Relaxed structures: I4/mcm Mo2B(101) on Pnma PtSi(101)

3 cells of Mo2B(101) on 2 of PtSi(101), with [10-1] along [010]; the film is strained by −1.1% and −1.6% in the plane and +1.1% along its normal. The learned potential PET-MAD placed the film on the substrate, for up to three pairs of terminations. DFT then relaxed up to 6 Å on each side of the interface, with the rest of the substrate held and the rest of the film rigid, and the same atoms of each slab alone.

The interface (21 B, 42 Mo, 24 Pt and 24 Si atoms), relaxed in r2SCAN+rVV10:
111
Lattice="-7.2123 0 0 -3.6061 -8.1648 0 0 0 38.4" pbc="T T F"
Si -6.311 -2.222 7.48
Si -2.705 -2.222 7.48
Pt -9.918 -7.961 7.612
Pt -6.312 -7.961 7.612
Pt -8.12 -3.811 7.575
Pt -4.514 -3.811 7.575
Si -6.313 -5.588 8.141
Si -2.707 -5.588 8.141
Si -8.114 -7.681 9.046
Si -4.507 -7.681 9.046
Si -8.106 -2.934 9.72
Si -4.5 -2.934 9.72
Pt -8.121 -5.375 9.975
Pt -4.515 -5.375 9.975
Pt -6.302 -1.36 10.003
Pt -2.696 -1.36 10.003
Pt -8.108 -7.77 11.497
Pt -4.502 -7.77 11.497
Pt -6.316 -3.716 11.558
Pt -2.71 -3.716 11.558
Si -9.914 -6.129 11.675
Si -6.308 -6.129 11.675
Si -6.311 -1.341 12.377
Si -2.705 -1.341 12.377
Si -8.114 -3.422 13.149
Si -4.508 -3.422 13.149
Si -8.139 -6.772 13.862
Si -4.505 -6.79 13.867
Pt -4.45 -1.031 13.898
Pt -6.394 -5.095 13.973
Pt -2.761 -5.102 14.012
Pt -0.854 -1.069 13.959
Pt -9.843 -7.5 15.434
Pt -6.216 -7.485 15.47
Pt -4.685 -3.288 15.518
Pt -8.283 -3.383 15.603
Si -2.778 -1.708 15.687
Si -6.471 -1.693 15.923
Si -6.247 -5.159 16.362
Si -2.519 -5.345 16.496
Pt -4.407 -0.69 17.197
Si -5.082 -7.194 17.628
Pt -4.397 -4.886 17.832
Si -8.282 -2.499 17.928
Pt -7.912 -4.89 17.991
Pt -7.014 -0.59 18.06
Si -3.999 -2.663 18.342
Si -7.64 -7.114 18.797
Mo -2.5 -0.802 19.476
Mo -9.876 -6.218 19.612
Mo -6.15 -3.388 19.684
B -4.119 -7.954 20.118
Mo -5.519 -6.076 20.122
B -7.78 -5.24 20.146
Mo -1.959 -3.421 20.144
Mo -5.423 -0.668 20.195
B -4.108 -2.47 20.323
B -5.406 -7.946 21.513
Mo -7.626 -7.098 21.491
Mo -4.046 -4.386 21.495
Mo -7.637 -1.657 21.466
B -9.025 -5.253 21.583
B -5.4 -2.49 21.672
Mo -3.351 -7.017 22.039
Mo -6.95 -4.286 22.024
Mo -3.295 -1.522 22.096
Mo -5.589 -6.207 23.243
Mo -1.971 -3.475 23.242
Mo -5.582 -0.744 23.252
B -3.503 -5.248 23.633
B -7.092 -2.526 23.617
B -7.114 -7.956 23.66
Mo -8.529 -6.136 23.826
Mo -4.911 -3.428 23.834
Mo -1.295 -0.695 23.817
Mo -3.49 -7.05 25.081
Mo -7.096 -4.328 25.081
Mo -3.49 -1.607 25.081
B -8.565 -7.968 25.376
B -4.959 -5.246 25.376
B -1.352 -2.525 25.376
Mo -6.424 -7.047 25.666
Mo -2.818 -4.325 25.666
Mo -6.424 -1.604 25.666
Mo -8.61 -6.14 26.907
Mo -5.003 -3.419 26.907
Mo -1.397 -0.697 26.907
B -10.017 -7.96 27.112
B -6.411 -5.239 27.112
B -2.805 -2.517 27.112
Mo -4.325 -6.189 27.49
Mo -7.931 -3.467 27.49
Mo -4.325 -0.745 27.49
Mo -6.606 -6.993 28.681
Mo -3 -4.272 28.681
Mo -6.606 -1.55 28.681
B -4.554 -7.931 29.116
B -8.161 -5.209 29.116
B -4.554 -2.488 29.116
Mo -9.502 -7.104 29.309
Mo -5.896 -4.382 29.309
Mo -2.29 -1.66 29.309
Mo -4.427 -6.128 30.524
Mo -8.034 -3.406 30.524
Mo -4.427 -0.685 30.524
B -5.777 -7.952 30.648
B -9.384 -5.23 30.648
B -5.777 -2.509 30.648
Mo -7.338 -6.269 30.959
Mo -3.732 -3.547 30.959
Mo -7.338 -0.825 30.959

The strained slab of I4/mcm Mo2B(101) alone (21 B and 42 Mo atoms), relaxed in r2SCAN+rVV10:
63
Lattice="-7.2123 0 0 -3.6061 -8.1648 0 0 0 25.6" pbc="T T F"
Mo -9.793 -6.233 7.201
Mo -6.187 -3.511 7.201
Mo -2.581 -0.789 7.201
B -4.113 -7.962 7.503
B -7.719 -5.24 7.503
B -4.113 -2.519 7.503
Mo -5.477 -6.157 7.68
Mo -1.871 -3.435 7.68
Mo -5.477 -0.713 7.68
Mo -7.622 -7.095 8.84
Mo -4.016 -4.374 8.84
Mo -7.622 -1.652 8.84
B -5.376 -7.954 9.08
B -8.982 -5.232 9.08
B -5.376 -2.511 9.08
Mo -3.318 -7.011 9.483
Mo -6.925 -4.289 9.483
Mo -3.318 -1.568 9.483
Mo -5.551 -6.195 10.676
Mo -1.945 -3.473 10.676
Mo -5.551 -0.751 10.676
B -7.055 -7.97 11.037
B -3.449 -5.249 11.037
B -7.055 -2.527 11.037
Mo -8.483 -6.161 11.252
Mo -4.877 -3.439 11.252
Mo -1.27 -0.718 11.252
Mo -3.46 -7.059 12.509
Mo -7.066 -4.337 12.509
Mo -3.46 -1.616 12.509
B -8.535 -7.977 12.804
B -4.929 -5.255 12.804
B -1.322 -2.534 12.804
Mo -6.394 -7.056 13.094
Mo -2.788 -4.334 13.094
Mo -6.394 -1.613 13.094
Mo -8.58 -6.149 14.335
Mo -4.974 -3.428 14.335
Mo -1.367 -0.706 14.335
B -9.987 -7.97 14.54
B -6.381 -5.248 14.54
B -2.775 -2.526 14.54
Mo -4.295 -6.198 14.918
Mo -7.901 -3.476 14.918
Mo -4.295 -0.754 14.918
Mo -6.576 -7.002 16.108
Mo -2.97 -4.281 16.108
Mo -6.576 -1.559 16.108
B -4.525 -7.94 16.544
B -8.131 -5.218 16.544
B -4.525 -2.497 16.544
Mo -9.472 -7.113 16.737
Mo -5.866 -4.391 16.737
Mo -2.26 -1.669 16.737
Mo -4.397 -6.137 17.951
Mo -8.004 -3.415 17.951
Mo -4.397 -0.694 17.951
B -5.748 -7.961 18.075
B -9.354 -5.239 18.075
B -5.748 -2.518 18.075
Mo -7.308 -6.278 18.387
Mo -3.702 -3.556 18.387
Mo -7.308 -0.834 18.387
